Relaxed structures from a DFT study of SiH3 adsorbed on W(110)

They can include metastable forms and reference structures, such as a clean host or a free molecule. Learned potentials proposed many of the starting structures, and made any amorphous part.

A slab (H3SiW64), relaxed in rev-vdW-DF2 with the first 32 atoms held:
68
Lattice="10.9878 0 0 -3.6626 10.3594 0 0 0 22.5" pbc="T T F"
W 0 0 6
W 2.747 0 6
W 5.494 0 6
W 8.241 0 6
W -0.916 2.59 6
W 1.831 2.59 6
W 4.578 2.59 6
W 7.325 2.59 6
W -1.831 5.18 6
W 0.916 5.18 6
W 3.663 5.18 6
W 6.41 5.18 6
W -2.747 7.769 6
W 0 7.769 6
W 2.747 7.769 6
W 5.494 7.769 6
W 0.916 1.295 8.243
W 3.663 1.295 8.243
W 6.41 1.295 8.243
W 9.156 1.295 8.243
W 0 3.885 8.243
W 2.747 3.885 8.243
W 5.494 3.885 8.243
W 8.241 3.885 8.243
W -0.916 6.475 8.243
W 1.831 6.475 8.243
W 4.578 6.475 8.243
W 7.325 6.475 8.243
W -1.831 9.064 8.243
W 0.916 9.064 8.243
W 3.663 9.064 8.243
W 6.41 9.064 8.243
W 0.003 0.004 10.494
W 5.491 0.003 10.488
W 8.236 0.004 10.494
W 1.823 2.567 10.463
W 4.569 2.599 10.497
W 7.318 2.595 10.494
W 10.064 2.591 10.492
W -1.833 5.183 10.487
W 0.923 5.168 10.493
W 3.655 5.192 10.483
W 6.407 5.183 10.494
W -2.742 7.768 10.486
W 0.013 7.762 10.499
W 2.76 7.777 10.489
W 5.515 7.787 10.461
W -0.911 10.352 10.486
W 0.909 1.288 12.64
W -0.023 3.88 12.639
W 6.399 9.05 12.645
W 3.671 1.274 12.658
W 6.402 1.311 12.663
W 9.151 1.289 12.663
W 2.736 3.842 12.691
W 5.508 3.892 12.686
W 8.228 3.886 12.662
W -0.926 6.473 12.668
W 1.779 6.514 12.746
W 4.614 6.504 12.662
W 7.334 6.467 12.665
W -1.833 9.057 12.654
W 0.907 9.083 12.669
W 3.654 9.076 12.656
H 2.692 3.908 14.536
Si 3.313 5.506 14.552
H 1.775 6.382 14.584
H 3.461 5.51 16.037

A slab (H3SiW64), relaxed in rev-vdW-DF2 with the first 32 atoms held:
68
Lattice="10.9878 0 0 -3.6626 10.3594 0 0 0 22.5" pbc="T T F"
W 0 0 6
W 2.747 0 6
W 5.494 0 6
W 8.241 0 6
W -0.916 2.59 6
W 1.831 2.59 6
W 4.578 2.59 6
W 7.325 2.59 6
W -1.831 5.18 6
W 0.916 5.18 6
W 3.663 5.18 6
W 6.41 5.18 6
W -2.747 7.769 6
W 0 7.769 6
W 2.747 7.769 6
W 5.494 7.769 6
W 0.916 1.295 8.243
W 3.663 1.295 8.243
W 6.41 1.295 8.243
W 9.156 1.295 8.243
W 0 3.885 8.243
W 2.747 3.885 8.243
W 5.494 3.885 8.243
W 8.241 3.885 8.243
W -0.916 6.475 8.243
W 1.831 6.475 8.243
W 4.578 6.475 8.243
W 7.325 6.475 8.243
W -1.831 9.064 8.243
W 0.916 9.064 8.243
W 3.663 9.064 8.243
W 6.41 9.064 8.243
W 8.233 0.011 10.493
W -0.908 2.589 10.492
W 1.838 2.584 10.494
W 4.588 2.581 10.497
W 7.333 2.612 10.464
W 0.92 5.175 10.494
W 3.665 5.176 10.488
W 6.405 5.187 10.486
W 9.153 5.176 10.494
W -0.022 7.753 10.461
W 2.733 7.763 10.489
W 5.48 7.777 10.499
W 8.235 7.771 10.486
W 1.838 10.347 10.483
W -3.661 10.356 10.487
W -0.914 10.356 10.494
W 9.178 1.3 12.638
W 8.247 3.891 12.639
W -0.906 6.489 12.645
W 0.928 1.294 12.662
W 3.648 1.287 12.686
W 6.42 1.337 12.692
W 0.005 3.891 12.663
W 2.753 3.868 12.663
W 5.484 3.905 12.658
W 1.839 6.463 12.656
W 4.586 6.456 12.669
W 7.326 6.482 12.654
W 0.879 9.035 12.662
W 3.715 9.025 12.746
W -1.842 9.072 12.665
W 6.419 9.066 12.668
H 6.453 1.276 14.537
H 3.719 9.151 14.583
Si 2.181 10.032 14.552
H 2.033 10.025 16.037
